Relaxed structures from a DFT study of BF3 adsorbed on amorphous HfO2 with 6.7 OH per nm²

They can include metastable forms and reference structures, such as a clean host or a free molecule. Learned potentials proposed many of the starting structures, and made any amorphous part.

A slab (BF3H14Hf28O63), relaxed in r2SCAN+rVV10 with the first 49 atoms held:
109
Lattice="11.0452 0 0 -0.3012 10.8186 0 0 0 30" pbc="T T F"
H 3.936 6.808 5
O 4.146 7.473 5.655
H 0.503 1.544 6.021
H 2.618 3.776 6.006
O 1.034 0.885 6.479
O 1.971 3.436 6.627
H 6.892 8.544 6.691
O 1.544 9.102 6.869
O 9.528 8.735 7.066
Hf 3.057 7.979 7.209
H 4.377 10.627 7.22
O 2.018 6.307 7.3
O 4.565 9.685 7.311
O 6.901 8.257 7.61
Hf -0.088 9.996 7.559
O 10.165 4.413 7.75
Hf 2.333 1.742 7.914
O 4.261 1.958 7.916
Hf 1.026 4.792 7.981
H 6.879 6.044 7.958
O 9.872 0.572 8.287
O 6.962 5.309 8.578
O 7.571 2.533 8.751
Hf 8.725 8.243 8.782
O 1.72 0.124 8.932
Hf 5.617 9.168 9.042
O 1.548 3.061 9.13
Hf 8.717 4.309 9.109
O 3.958 7.954 9.117
Hf 5.618 2.347 9.356
O 9.403 6.454 9.389
O 10.53 9.066 9.431
O 5.564 0.263 9.567
Hf 8.797 1.012 9.78
O 7.66 9.826 9.836
O 0.983 5.385 9.872
O 5.046 4.194 9.951
O 6.887 7.56 9.973
O 9.74 2.813 10.215
Hf 6.206 5.764 10.69
O 1.466 8.172 10.661
Hf 0.733 10.249 10.7
Hf -0.152 6.857 10.828
Hf 0.517 3.438 10.92
O 7.726 4.499 10.956
O 4.279 2.079 11.061
O 6.846 1.814 11.203
Hf 3.387 7.977 11.179
O 5.192 9.052 11.168
O 9.953 0.171 11.252
O 0.98 1.479 11.335
O 4.176 6.117 11.333
O 2.794 10.175 11.541
Hf 5.177 0.302 11.647
O 10.289 5.042 11.583
Hf 4.025 3.994 11.774
O 9.393 8.101 11.822
Hf 7.378 8.71 11.766
O 2.082 3.897 12.161
O 6.768 6.869 12.457
O 6.697 10.452 12.546
Hf 7.469 3.113 12.607
O 5.781 4.279 12.594
O 0.447 9.896 12.719
O 0.4 6.856 12.909
Hf 10.765 1.06 12.977
O -0.084 3.158 13.201
O 3.012 8.116 13.247
O 8.846 1.738 13.306
O 4.412 0.144 13.522
Hf 10.247 5.143 13.566
Hf 2.236 10.085 13.749
O 8.279 4.727 13.784
H 5.758 4.946 13.845
Hf 10.159 8.592 13.764
O 7.878 8.702 13.936
O 6.507 1.886 14.031
O 3.212 5.237 14.009
O 1.541 1.235 14.057
Hf 1.853 3.314 14.147
Hf 7.894 0.17 14.242
O 3.886 2.894 14.219
Hf 7.471 6.635 14.329
O 9.609 10.489 14.311
Hf 1.924 6.807 14.373
O 9.488 6.815 14.621
O 0.756 5.037 14.813
O 5.849 5.395 14.775
O 0.976 8.616 14.857
Hf 4.882 1.337 15.07
O 3.028 10.738 15.687
O 6.065 10.745 15.726
Hf 4.189 4.701 15.761
O 2.382 3.591 16.225
O 2.961 6.458 16.178
O 6.827 7.245 16.293
H 2.704 0.01 16.411
F 8.438 0.553 16.426
O 5.05 2.871 16.542
H 1.696 4.137 16.626
H 6.933 8.115 16.729
H 6.13 6.678 16.784
B 7.139 0.035 16.925
H 3.142 6.944 16.986
H 5.634 2.728 17.293
O 5.096 5.649 17.376
F 7.102 9.613 17.519
F 6.636 0.929 17.851
H 5.588 5.146 18.029

A slab (BF3H14Hf28O63), relaxed in r2SCAN+rVV10 with the first 49 atoms held:
109
Lattice="11.0452 0 0 -0.3012 10.8186 0 0 0 30" pbc="T T F"
H 3.936 6.808 5
O 4.146 7.473 5.655
H 0.503 1.544 6.021
H 2.618 3.776 6.006
O 1.034 0.885 6.479
O 1.971 3.436 6.627
H 6.892 8.544 6.691
O 1.544 9.102 6.869
O 9.528 8.735 7.066
Hf 3.057 7.979 7.209
H 4.377 10.627 7.22
O 2.018 6.307 7.3
O 4.565 9.685 7.311
O 6.901 8.257 7.61
Hf -0.088 9.996 7.559
O 10.165 4.413 7.75
Hf 2.333 1.742 7.914
O 4.261 1.958 7.916
Hf 1.026 4.792 7.981
H 6.879 6.044 7.958
O 9.872 0.572 8.287
O 6.962 5.309 8.578
O 7.571 2.533 8.751
Hf 8.725 8.243 8.782
O 1.72 0.124 8.932
Hf 5.617 9.168 9.042
O 1.548 3.061 9.13
Hf 8.717 4.309 9.109
O 3.958 7.954 9.117
Hf 5.618 2.347 9.356
O 9.403 6.454 9.389
O 10.53 9.066 9.431
O 5.564 0.263 9.567
Hf 8.797 1.012 9.78
O 7.66 9.826 9.836
O 0.983 5.385 9.872
O 5.046 4.194 9.951
O 6.887 7.56 9.973
O 9.74 2.813 10.215
Hf 6.206 5.764 10.69
O 1.466 8.172 10.661
Hf 0.733 10.249 10.7
Hf -0.152 6.857 10.828
Hf 0.517 3.438 10.92
O 7.726 4.499 10.956
O 4.279 2.079 11.061
O 6.846 1.814 11.203
Hf 3.387 7.977 11.179
O 5.192 9.052 11.168
O 9.971 0.16 11.243
O 0.992 1.472 11.321
O 4.174 6.115 11.324
O 2.809 10.179 11.545
Hf 5.185 0.315 11.622
O 10.309 5.049 11.6
Hf 7.372 8.693 11.742
Hf 4.024 4.01 11.75
O 9.392 8.091 11.786
O 2.099 3.842 12.159
O 6.722 6.878 12.467
O 6.701 10.462 12.479
Hf 7.48 3.126 12.621
O 5.758 4.231 12.616
O 0.454 9.876 12.731
Hf 10.795 1.063 12.969
O 0.389 6.897 12.977
O 8.863 1.733 13.22
O -0.058 3.141 13.21
O 2.951 8.097 13.247
O 4.445 0.215 13.499
Hf 10.233 5.148 13.583
Hf 10.08 8.598 13.749
Hf 2.299 10.135 13.7
O 8.286 4.67 13.795
O 7.933 8.761 13.828
H 5.8 4.822 13.94
O 1.594 1.215 14.044
O 3.206 5.164 14.002
Hf 7.918 0.146 14.132
O 6.585 1.861 14.121
Hf 1.885 3.306 14.171
O 9.618 10.547 14.333
O 3.92 2.839 14.395
Hf 1.985 6.704 14.438
Hf 7.398 6.666 14.374
O 9.423 6.806 14.567
O 0.767 4.998 14.801
O 5.905 5.255 14.864
O 1.034 8.752 14.919
Hf 4.959 1.28 15.134
O 3.166 10.621 15.663
O 6.26 10.657 15.697
Hf 4.246 4.593 15.851
O 6.605 7.658 15.916
H 6.186 9.719 15.97
O 3.289 6.52 16.059
O 2.365 3.604 16.264
B 0.556 8.55 16.271
F 10.209 8.758 16.26
H 2.618 10.464 16.442
F 0.796 7.142 16.498
H 6.047 7.177 16.541
O 5.104 2.725 16.662
H 1.691 4.138 16.699
H 3.283 6.889 16.947
F 1.189 9.302 17.232
H 5.6 2.74 17.481
O 4.882 5.342 17.602
H 5.4 4.936 18.296

A slab (BF3H14Hf28O63), relaxed in r2SCAN+rVV10 with the first 49 atoms held:
109
Lattice="11.0452 0 0 -0.3012 10.8186 0 0 0 30" pbc="T T F"
H 3.936 6.808 5
O 4.146 7.473 5.655
H 0.503 1.544 6.021
H 2.618 3.776 6.006
O 1.034 0.885 6.479
O 1.971 3.436 6.627
H 6.892 8.544 6.691
O 1.544 9.102 6.869
O 9.528 8.735 7.066
Hf 3.057 7.979 7.209
H 4.377 10.627 7.22
O 2.018 6.307 7.3
O 4.565 9.685 7.311
O 6.901 8.257 7.61
Hf -0.088 9.996 7.559
O 10.165 4.413 7.75
Hf 2.333 1.742 7.914
O 4.261 1.958 7.916
Hf 1.026 4.792 7.981
H 6.879 6.044 7.958
O 9.872 0.572 8.287
O 6.962 5.309 8.578
O 7.571 2.533 8.751
Hf 8.725 8.243 8.782
O 1.72 0.124 8.932
Hf 5.617 9.168 9.042
O 1.548 3.061 9.13
Hf 8.717 4.309 9.109
O 3.958 7.954 9.117
Hf 5.618 2.347 9.356
O 9.403 6.454 9.389
O 10.53 9.066 9.431
O 5.564 0.263 9.567
Hf 8.797 1.012 9.78
O 7.66 9.826 9.836
O 0.983 5.385 9.872
O 5.046 4.194 9.951
O 6.887 7.56 9.973
O 9.74 2.813 10.215
Hf 6.206 5.764 10.69
O 1.466 8.172 10.661
Hf 0.733 10.249 10.7
Hf -0.152 6.857 10.828
Hf 0.517 3.438 10.92
O 7.726 4.499 10.956
O 4.279 2.079 11.061
O 6.846 1.814 11.203
Hf 3.387 7.977 11.179
O 5.192 9.052 11.168
O 9.984 0.155 11.237
O 0.998 1.475 11.326
O 4.167 6.116 11.331
Hf 5.192 0.313 11.625
O 10.305 5.045 11.599
O 2.802 10.188 11.551
Hf 7.386 8.688 11.745
Hf 4.03 3.997 11.767
O 9.395 8.087 11.796
O 2.091 3.881 12.162
O 6.723 6.879 12.468
O 6.713 10.459 12.475
Hf 7.474 3.129 12.621
O 5.765 4.253 12.62
O 0.461 9.859 12.755
Hf 10.787 1.056 12.965
O 0.393 6.892 12.952
O 8.86 1.732 13.213
O -0.062 3.135 13.211
O 2.981 8.122 13.24
O 4.461 0.189 13.503
Hf 10.224 5.135 13.58
Hf 2.308 10.143 13.71
O 8.277 4.66 13.807
Hf 10.086 8.591 13.791
O 7.936 8.756 13.838
O 1.586 1.209 14.039
H 5.772 4.847 13.967
O 3.25 5.177 13.999
Hf 7.912 0.148 14.133
O 6.579 1.867 14.104
Hf 1.875 3.287 14.156
O 3.902 2.828 14.309
Hf 2.002 6.697 14.324
O 9.613 10.551 14.324
Hf 7.395 6.663 14.373
O 9.419 6.784 14.555
O 0.769 5.02 14.792
O 5.871 5.286 14.886
O 1.048 8.624 14.993
Hf 4.95 1.312 15.124
O 3.148 10.673 15.662
O 6.244 10.678 15.69
Hf 4.193 4.628 15.864
O 6.611 7.682 15.909
H 6.166 9.746 15.974
O 3.011 6.459 16.135
O 2.348 3.558 16.233
F 10.118 8.745 16.152
B 0.498 8.807 16.346
H 2.498 10.662 16.38
H 6.087 7.186 16.547
O 5.071 2.773 16.615
H 1.663 4.078 16.668
H 2.681 6.863 16.945
F 0.833 10.035 16.895
F 0.886 7.768 17.187
H 5.46 2.925 17.48
O 4.875 5.183 17.645
H 4.664 5.921 18.215
